Relaxed surfaces of AgCu2AsTe4 (I-42m)

Miller indices refer to the conventional cell with roughly a = 6.2 Å, c = 12.0 Å. A slab's termination, or an adsorbate's site, needn't be the most stable one. Unless it was free, the lattice is the bulk crystal's, which may come from another functional.

A (102) slab (4 Ag, 4 As, 8 Cu and 16 Te atoms), relaxed in r2SCAN+rVV10 with the first 16 atoms held:
32
Lattice="6.1307 0 0 0 16.9616 0 0 0 21.0308" pbc="T T F"
Te 4.555 12.552 9.318
Te 4.641 4.01 9.377
Cu 3.065 2.024 9.456
Ag 3.065 6.265 9.456
Te 4.641 8.52 9.536
Cu 3.065 10.505 9.456
As 3.065 14.746 9.456
Te 4.555 16.939 9.595
Te 1.49 1.856 11.436
Te 1.575 10.275 11.495
As 0 4.049 11.574
Cu 0 8.289 11.574
Ag 0 12.53 11.574
Cu 0 16.77 11.574
Te 1.49 6.242 11.713
Te 1.575 14.785 11.654
Te 1.538 6.571 7.139
Te 1.843 2.475 7.266
As 5.971 8.559 7.254
Te 1.706 14.753 7.268
Te 1.559 10.528 7.402
Cu 0.456 12.697 7.923
Ag 0.621 0.204 7.966
Cu 0.532 4.477 8
Cu 3.597 14.318 13.031
Ag 3.687 1.629 13.065
Cu 3.521 6.098 13.108
Te 4.624 8.267 13.629
Te 4.772 4.042 13.763
As 2.906 10.235 13.777
Te 4.908 16.32 13.765
Te 4.604 12.224 13.891

A (102) slab with H added as an adsorbate (4 Ag, 4 As, 8 Cu, 1 H and 16 Te atoms), relaxed in r2SCAN+rVV10 with the first 16 atoms held:
33
Lattice="6.1307 0 0 0 16.9616 0 0 0 21.0308" pbc="T T F"
Te 1.538 6.571 5.889
Te 1.843 2.475 6.016
As 5.971 8.559 6.004
Te 1.706 14.753 6.018
Te 1.559 10.528 6.152
Ag 0.621 0.204 6.716
Cu 0.456 12.697 6.673
Cu 0.532 4.477 6.75
Te 4.641 4.01 8.127
Te 4.555 12.552 8.068
Cu 3.065 2.024 8.206
Ag 3.065 6.265 8.206
Cu 3.065 10.505 8.206
As 3.065 14.746 8.206
Te 4.641 8.52 8.286
Te 4.555 16.939 8.345
Te 1.589 10.439 10.246
Te 1.48 1.849 10.256
As 0.116 4.164 10.3
Cu 6.107 8.495 10.384
Te 1.552 14.775 10.409
Cu 6.06 16.759 10.393
Te 1.524 6.458 10.457
Ag 5.906 12.571 10.478
Cu 3.559 6.207 11.82
Ag 3.588 2.056 11.916
Cu 3.515 14.278 11.86
Te 4.597 8.396 12.418
Te 4.964 4.27 12.546
Te 4.567 16.508 12.45
As 2.795 10.284 12.594
Te 4.511 12.257 12.827
H 5.708 16.484 13.672

A (102) slab with H added as an adsorbate (4 Ag, 4 As, 8 Cu, 1 H and 16 Te atoms), relaxed in r2SCAN+rVV10 with the first 16 atoms held:
33
Lattice="6.1307 0 0 0 16.9616 0 0 0 21.0308" pbc="T T F"
Te 1.538 6.571 5.889
Te 1.843 2.475 6.016
As 5.971 8.559 6.004
Te 1.706 14.753 6.018
Te 1.559 10.528 6.152
Ag 0.621 0.204 6.716
Cu 0.456 12.697 6.673
Cu 0.532 4.477 6.75
Te 4.641 4.01 8.127
Te 4.555 12.552 8.068
Cu 3.065 2.024 8.206
Ag 3.065 6.265 8.206
Cu 3.065 10.505 8.206
As 3.065 14.746 8.206
Te 4.641 8.52 8.286
Te 4.555 16.939 8.345
Te 1.502 10.41 10.233
Te 1.516 1.829 10.287
As 0.11 4.112 10.295
Te 1.479 6.415 10.45
Cu 6.041 8.425 10.438
Te 1.554 15.025 10.351
Ag 6.004 12.677 10.454
Cu 5.888 16.9 10.48
Cu 3.665 15.617 11.507
Ag 3.884 1.369 11.715
Cu 3.519 6.074 11.796
As 3.205 10.563 12.237
Te 4.757 3.978 12.398
Te 4.51 8.3 12.443
Te 4.662 13.558 12.702
Te 5.547 16.323 12.96
H 2.173 10.244 13.31

A (102) slab (4 Ag, 4 As, 8 Cu and 16 Te atoms), relaxed in r2SCAN+rVV10 with the first 16 atoms held:
32
Lattice="6.1307 0 0 0 16.9616 0 0 0 21.0308" pbc="T T F"
Te 1.538 6.571 5.889
Te 1.843 2.475 6.016
As 5.971 8.559 6.004
Te 1.706 14.753 6.018
Te 1.559 10.528 6.152
Ag 0.621 0.204 6.716
Cu 0.456 12.697 6.673
Cu 0.532 4.477 6.75
Te 4.641 4.01 8.127
Te 4.555 12.552 8.068
Cu 3.065 2.024 8.206
Ag 3.065 6.265 8.206
Cu 3.065 10.505 8.206
As 3.065 14.746 8.206
Te 4.641 8.52 8.286
Te 4.555 16.939 8.345
Te 1.581 10.439 10.234
Te 1.568 1.852 10.315
As 0.133 4.138 10.292
Cu 6.098 8.497 10.382
Ag 5.96 12.578 10.433
Te 1.456 14.902 10.405
Te 1.496 6.46 10.456
Cu 5.973 16.916 10.47
Ag 3.942 1.562 11.778
Cu 3.57 6.221 11.781
Cu 3.452 14.529 11.83
Te 4.795 4.131 12.402
Te 4.586 8.427 12.413
As 2.812 10.362 12.564
Te 4.457 12.417 12.717
Te 5.058 16.252 12.726
